Relaxed crystal structures

BAsO4 (I-4), relaxed in r2SCAN+rVV10:
{"group": "I-4", "cell": {"a": 4.438, "c": 6.807}, "sites": [["As", "2a", 0, 0, 0], ["B", "2c", 0, 0.5, 0.25], ["O", "8g", 0.1637, 0.2761, 0.1325]]}

AlAsO4 (P3121), relaxed in r2SCAN+rVV10:
{"group": "P3_121", "cell": {"a": 4.971, "c": 11.202}, "sites": [["Al", "3a", 0.4535, 0, "1/3"], ["As", "3b", 0.4509, 0, "5/6"], ["O", "6c", 0.4041, 0.3048, 0.3837], ["O", "6c", 0.3999, 0.2927, 0.8778]]}

AsF5 (P63/mmc), relaxed in r2SCAN+rVV10:
{"group": "P6_3/mmc", "cell": {"a": 5.571, "c": 6.125}, "sites": [["As", "2c", "1/3", "2/3", 0.25], ["F", "6h", 0.1597, 0.3194, 0.25], ["F", "4f", "1/3", "2/3", 0.5307]]}

B3AsP2 (Imm2), relaxed in r2SCAN+rVV10:
{"group": "Imm2", "cell": {"a": 9.779, "b": 3.26, "c": 4.612}, "sites": [["As", "2a", 0, 0, 0], ["P", "4c", 0.3323, 0, -0.0022], ["B", "2b", 0, 0.5, 0.2661], ["B", "4c", 0.3272, 0.5, 0.2399]]}
